Relaxed structures: Fm-3m MgO(100) on Immm K2PtS2(011)

10 cells of MgO(100) on 4 of K2PtS2(011), with [001] along [3-11]; the film is strained by +1.3% and −4.9% in the plane and +1.4% along its normal. The learned potential PET-MAD placed the film on the substrate, for up to three pairs of terminations. DFT then relaxed up to 6 Å on each side of the interface, with the rest of the substrate held and the rest of the film rigid, and the same atoms of each slab alone.

The interface (32 K, 90 Mg, 90 O, 16 Pt and 32 S atoms), relaxed in r2SCAN+rVV10:
260
Lattice="-5.4152 5.8401 0 -9.0253 -5.8401 0 0 0 53.76" pbc="T T F"
K -9.026 -4.552 7.031
K -10.831 1.288 7.031
K -7.221 1.288 7.031
K -3.611 1.288 7.031
S -10.834 -1.982 7.397
S -7.224 -1.982 7.397
S -3.614 -1.982 7.397
S -5.419 3.858 7.397
Pt -12.641 -1.1 8.642
Pt -9.031 -1.1 8.642
Pt -5.42 -1.1 8.642
Pt -1.81 -1.1 8.642
S -10.834 -0.167 9.866
S -7.224 -0.167 9.866
S -3.614 -0.167 9.866
S -5.419 5.673 9.866
K -10.831 -3.364 10.399
K -7.221 -3.364 10.399
K -9.026 2.476 10.399
K -5.416 2.476 10.399
K -12.635 -0.407 12.519
K -9.025 -0.407 12.519
K -5.415 -0.407 12.519
K -1.805 -0.407 12.519
S -9.025 -3.615 13.025
S -10.83 2.225 13.025
S -7.22 2.225 13.025
S -3.61 2.225 13.025
Pt -10.83 -2.688 14.248
Pt -7.22 -2.688 14.248
Pt -9.025 3.152 14.248
Pt -5.415 3.152 14.248
S -12.635 -1.76 15.472
S -9.025 -1.76 15.472
S -5.415 -1.76 15.472
S -7.22 4.08 15.472
K -9.025 -4.969 15.978
K -10.83 0.871 15.978
K -7.22 0.871 15.978
K -3.61 0.871 15.978
K -10.83 -1.983 18.142
K -7.22 -1.983 18.142
K -3.61 -1.983 18.142
K -5.415 3.857 18.142
S -12.635 0.649 18.648
S -9.025 0.649 18.648
S -5.415 0.649 18.648
S -1.805 0.648 18.648
Pt -9.025 -4.264 19.872
Pt -10.83 1.576 19.872
Pt -7.22 1.576 19.872
Pt -3.61 1.576 19.872
S -10.83 -3.336 21.095
S -7.22 -3.336 21.095
S -9.025 2.504 21.095
S -5.415 2.504 21.095
K -12.635 -0.705 21.601
K -9.025 -0.705 21.601
K -5.415 -0.705 21.601
K -1.805 -0.705 21.601
K -9.019 -3.607 23.728
K -10.832 2.237 23.73
K -3.607 2.248 23.726
K -7.229 2.255 23.73
S -10.826 -0.961 24.206
S -7.212 -0.929 24.241
S -3.625 -0.927 24.247
S -5.421 4.878 24.211
Pt -12.635 -0.052 25.448
Pt -9.035 -0.031 25.462
Pt -5.42 -0.011 25.5
Pt -1.798 -0.036 25.47
S -8.991 -5 26.718
S -10.858 0.85 26.71
S -7.269 0.893 26.714
S -3.575 0.889 26.712
K -10.762 -2.409 27.005
K -7.207 -2.397 27.035
K -5.428 3.42 26.994
K -9.076 3.455 27.046
Mg -8.65 -5.273 29.58
Mg -11.144 0.57 29.568
O -7.092 -3.785 29.708
O -12.703 -0.912 29.734
O -9.804 -0.918 29.732
Mg -8.234 0.57 29.654
Mg -2.516 0.565 29.687
O -9.584 2.057 29.73
O -10.007 -3.789 29.755
O -6.909 -0.925 29.765
O -4.028 -0.925 29.774
Mg -5.37 0.564 29.762
O -6.699 2.054 29.807
O -3.852 2.05 29.827
O -6.565 4.925 29.753
Mg -11.36 -2.352 29.934
Mg -8.466 -2.36 29.905
Mg -5.548 -2.359 29.904
Mg -8.059 3.489 29.931
Mg -5.194 3.496 29.953
O -8.629 -5.269 31.912
Mg -9.99 -3.838 31.916
Mg -7.102 -3.845 31.899
O -8.45 -2.358 31.93
O -5.559 -2.364 31.934
O -11.334 -2.344 31.948
Mg -12.679 -0.853 31.915
Mg -9.795 -0.865 31.907
Mg -6.911 -0.884 31.922
Mg -4.015 -0.881 31.937
O -11.152 0.57 31.903
O -8.264 0.562 31.911
O -5.379 0.557 31.928
O -2.493 0.564 31.924
Mg -9.627 1.995 31.911
Mg -6.738 2.004 31.94
Mg -3.849 2.009 31.944
Mg -6.54 4.979 31.93
O -8.083 3.485 31.953
O -5.195 3.498 31.964
O -7.094 -3.816 34.048
Mg -8.448 -2.357 34.047
Mg -5.561 -2.361 34.049
O -9.798 -0.891 34.048
O -6.912 -0.897 34.049
Mg -8.625 -5.271 34.055
O -9.983 -3.814 34.051
Mg -11.332 -2.349 34.051
O -12.685 -0.888 34.053
O -4.025 -0.895 34.055
Mg -11.154 0.567 34.052
Mg -8.268 0.562 34.055
Mg -5.38 0.562 34.061
Mg -2.489 0.566 34.06
O -9.62 2.022 34.05
O -6.732 2.022 34.056
O -3.845 2.024 34.056
Mg -8.086 3.484 34.056
Mg -5.195 3.492 34.057
O -6.551 4.95 34.058
O -8.627 -5.275 36.178
Mg -9.981 -3.815 36.178
Mg -7.093 -3.815 36.178
O -11.335 -2.355 36.178
O -8.447 -2.355 36.178
O -5.558 -2.355 36.178
Mg -12.688 -0.895 36.178
Mg -9.8 -0.895 36.178
Mg -6.912 -0.895 36.178
Mg -4.024 -0.895 36.178
O -11.154 0.565 36.178
O -8.266 0.565 36.178
O -5.378 0.565 36.178
O -2.49 0.565 36.178
Mg -9.62 2.025 36.178
Mg -6.732 2.025 36.178
Mg -3.844 2.025 36.178
O -8.086 3.485 36.178
O -5.197 3.485 36.178
Mg -6.551 4.945 36.178
Mg -8.627 -5.275 38.299
O -9.981 -3.815 38.299
O -7.093 -3.815 38.299
Mg -11.335 -2.355 38.299
Mg -8.447 -2.355 38.299
Mg -5.558 -2.355 38.299
O -12.688 -0.895 38.299
O -9.8 -0.895 38.299
O -6.912 -0.895 38.299
O -4.024 -0.895 38.299
Mg -11.154 0.565 38.299
Mg -8.266 0.565 38.299
Mg -5.378 0.565 38.299
Mg -2.49 0.565 38.299
O -9.62 2.025 38.299
O -6.732 2.025 38.299
O -3.844 2.025 38.299
Mg -8.086 3.485 38.299
Mg -5.197 3.485 38.299
O -6.551 4.945 38.299
O -8.627 -5.275 40.42
Mg -9.981 -3.815 40.42
Mg -7.093 -3.815 40.42
O -11.335 -2.355 40.42
O -8.447 -2.355 40.42
O -5.558 -2.355 40.42
Mg -12.688 -0.895 40.42
Mg -9.8 -0.895 40.42
Mg -6.912 -0.895 40.42
Mg -4.024 -0.895 40.42
O -11.154 0.565 40.42
O -8.266 0.565 40.42
O -5.378 0.565 40.42
O -2.49 0.565 40.42
Mg -9.62 2.025 40.42
Mg -6.732 2.025 40.42
Mg -3.844 2.025 40.42
O -8.086 3.485 40.42
O -5.197 3.485 40.42
Mg -6.551 4.945 40.42
Mg -8.629 -5.276 42.544
O -9.982 -3.816 42.525
O -7.094 -3.816 42.525
Mg -11.336 -2.356 42.544
Mg -8.448 -2.356 42.544
Mg -5.56 -2.356 42.544
O -12.69 -0.895 42.525
O -9.802 -0.895 42.525
O -6.914 -0.895 42.525
O -4.026 -0.895 42.525
Mg -11.156 0.564 42.544
Mg -8.268 0.564 42.544
Mg -5.38 0.564 42.544
Mg -2.492 0.564 42.544
O -9.621 2.025 42.525
O -6.733 2.025 42.525
O -3.845 2.025 42.525
Mg -8.087 3.484 42.544
Mg -5.199 3.484 42.544
O -6.553 4.945 42.525
O -8.63 -5.276 44.642
O -11.338 -2.356 44.642
O -8.45 -2.356 44.642
O -5.562 -2.356 44.642
O -11.157 0.564 44.642
O -8.269 0.564 44.642
O -5.381 0.564 44.642
O -2.493 0.564 44.642
O -8.089 3.485 44.642
O -5.2 3.485 44.642
Mg -9.982 -3.814 44.66
Mg -7.094 -3.814 44.66
Mg -12.69 -0.894 44.66
Mg -9.802 -0.894 44.66
Mg -6.914 -0.894 44.66
Mg -4.026 -0.894 44.66
Mg -9.621 2.026 44.66
Mg -6.733 2.026 44.66
Mg -3.845 2.026 44.66
Mg -6.553 4.946 44.66
Mg -8.629 -5.276 46.773
O -9.983 -3.816 46.786
O -7.095 -3.816 46.786
Mg -11.337 -2.356 46.773
Mg -8.449 -2.356 46.773
Mg -5.561 -2.356 46.773
O -12.691 -0.895 46.786
O -9.803 -0.895 46.786
O -6.914 -0.896 46.786
O -4.026 -0.895 46.786
Mg -11.156 0.565 46.773
Mg -8.268 0.565 46.773
Mg -5.38 0.565 46.773
Mg -2.492 0.565 46.773
O -9.622 2.025 46.786
O -6.734 2.025 46.786
O -3.846 2.025 46.786
Mg -8.088 3.485 46.773
Mg -5.2 3.485 46.773
O -6.553 4.945 46.786

The strained slab of Fm-3m MgO(100) alone (90 Mg and 90 O atoms), relaxed in r2SCAN+rVV10:
180
Lattice="-5.4152 5.8401 0 -9.0253 -5.8401 0 0 0 30.24" pbc="T T F"
Mg -8.625 -5.277 6.635
O -9.979 -3.817 6.596
O -7.091 -3.817 6.596
Mg -11.333 -2.357 6.635
Mg -8.445 -2.357 6.635
Mg -5.556 -2.357 6.635
O -12.686 -0.897 6.596
O -9.798 -0.897 6.596
O -6.91 -0.897 6.596
O -4.022 -0.897 6.596
Mg -11.152 0.563 6.635
Mg -8.264 0.563 6.635
Mg -5.376 0.563 6.635
Mg -2.488 0.563 6.635
O -9.618 2.023 6.596
O -6.73 2.023 6.596
O -3.842 2.023 6.596
Mg -8.084 3.483 6.635
Mg -5.195 3.483 6.635
O -6.549 4.943 6.596
O -8.625 -5.277 8.749
Mg -9.979 -3.817 8.742
Mg -7.091 -3.817 8.742
O -11.333 -2.357 8.749
O -8.445 -2.357 8.749
O -5.556 -2.357 8.749
Mg -12.686 -0.897 8.742
Mg -9.798 -0.897 8.742
Mg -6.91 -0.897 8.742
Mg -4.022 -0.897 8.742
O -11.152 0.563 8.749
O -8.264 0.563 8.749
O -5.376 0.563 8.749
O -2.488 0.563 8.749
Mg -9.618 2.023 8.742
Mg -6.73 2.023 8.742
Mg -3.842 2.023 8.742
O -8.083 3.483 8.749
O -5.195 3.483 8.749
Mg -6.549 4.943 8.742
Mg -8.625 -5.277 10.873
O -9.979 -3.817 10.873
O -7.091 -3.817 10.873
Mg -11.332 -2.357 10.873
Mg -8.444 -2.357 10.873
Mg -5.556 -2.357 10.873
O -12.686 -0.897 10.873
O -9.798 -0.897 10.873
O -6.91 -0.897 10.873
O -4.022 -0.897 10.873
Mg -11.152 0.563 10.873
Mg -8.264 0.563 10.873
Mg -5.376 0.563 10.873
Mg -2.488 0.563 10.873
O -9.618 2.023 10.873
O -6.73 2.023 10.873
O -3.841 2.023 10.873
Mg -8.083 3.483 10.873
Mg -5.195 3.483 10.873
O -6.549 4.943 10.873
O -8.625 -5.277 12.999
Mg -9.978 -3.817 12.999
Mg -7.09 -3.817 12.999
O -11.332 -2.357 12.999
O -8.444 -2.357 12.999
O -5.556 -2.357 12.999
Mg -12.686 -0.897 12.999
Mg -9.798 -0.897 12.999
Mg -6.91 -0.897 12.999
Mg -4.022 -0.897 12.999
O -11.152 0.563 12.999
O -8.264 0.563 12.999
O -5.376 0.563 12.999
O -2.487 0.563 12.999
Mg -9.617 2.023 12.999
Mg -6.729 2.023 12.999
Mg -3.841 2.023 12.999
O -8.083 3.483 12.999
O -5.195 3.483 12.999
Mg -6.549 4.943 12.999
Mg -8.625 -5.277 15.12
O -9.978 -3.817 15.12
O -7.09 -3.817 15.12
Mg -11.332 -2.357 15.12
Mg -8.444 -2.357 15.12
Mg -5.556 -2.357 15.12
O -12.686 -0.897 15.12
O -9.798 -0.897 15.12
O -6.91 -0.897 15.12
O -4.022 -0.897 15.12
Mg -11.152 0.563 15.12
Mg -8.264 0.563 15.12
Mg -5.376 0.563 15.12
Mg -2.487 0.563 15.12
O -9.617 2.023 15.12
O -6.729 2.023 15.12
O -3.841 2.023 15.12
Mg -8.083 3.483 15.12
Mg -5.195 3.483 15.12
O -6.549 4.943 15.12
O -8.625 -5.277 17.241
Mg -9.978 -3.817 17.241
Mg -7.09 -3.817 17.241
O -11.332 -2.357 17.241
O -8.444 -2.357 17.241
O -5.556 -2.357 17.241
Mg -12.686 -0.897 17.241
Mg -9.798 -0.897 17.241
Mg -6.91 -0.897 17.241
Mg -4.022 -0.897 17.241
O -11.152 0.563 17.241
O -8.264 0.563 17.241
O -5.376 0.563 17.241
O -2.487 0.563 17.241
Mg -9.617 2.023 17.241
Mg -6.729 2.023 17.241
Mg -3.841 2.023 17.241
O -8.083 3.483 17.241
O -5.195 3.483 17.241
Mg -6.549 4.943 17.241
O -9.98 -3.818 19.346
O -7.092 -3.818 19.346
O -12.688 -0.898 19.346
O -9.799 -0.898 19.346
O -6.911 -0.898 19.346
O -4.023 -0.898 19.346
O -9.619 2.023 19.346
O -6.731 2.022 19.346
O -3.843 2.022 19.346
O -6.55 4.942 19.346
Mg -8.626 -5.279 19.365
Mg -11.334 -2.359 19.365
Mg -8.446 -2.358 19.365
Mg -5.558 -2.358 19.365
Mg -11.154 0.562 19.365
Mg -8.265 0.561 19.365
Mg -5.377 0.562 19.365
Mg -2.489 0.561 19.365
Mg -8.085 3.482 19.365
Mg -5.197 3.482 19.365
O -8.628 -5.278 21.462
Mg -9.98 -3.816 21.481
Mg -7.092 -3.816 21.481
O -11.335 -2.358 21.462
O -8.447 -2.358 21.462
O -5.559 -2.358 21.462
Mg -12.687 -0.896 21.481
Mg -9.799 -0.896 21.481
Mg -6.911 -0.896 21.481
Mg -4.023 -0.896 21.481
O -11.155 0.562 21.462
O -8.267 0.562 21.462
O -5.379 0.562 21.462
O -2.49 0.562 21.462
Mg -9.619 2.024 21.481
Mg -6.731 2.024 21.481
Mg -3.843 2.024 21.481
O -8.086 3.482 21.462
O -5.198 3.482 21.462
Mg -6.55 4.944 21.481
Mg -8.627 -5.278 23.594
O -9.981 -3.818 23.607
O -7.093 -3.818 23.607
Mg -11.334 -2.358 23.594
Mg -8.446 -2.358 23.594
Mg -5.558 -2.358 23.594
O -12.688 -0.898 23.607
O -9.8 -0.898 23.607
O -6.912 -0.898 23.607
O -4.024 -0.898 23.607
Mg -11.154 0.562 23.594
Mg -8.266 0.562 23.594
Mg -5.378 0.562 23.594
Mg -2.49 0.562 23.594
O -9.62 2.022 23.607
O -6.732 2.022 23.607
O -3.843 2.022 23.607
Mg -8.085 3.482 23.594
Mg -5.197 3.482 23.594
O -6.551 4.942 23.607
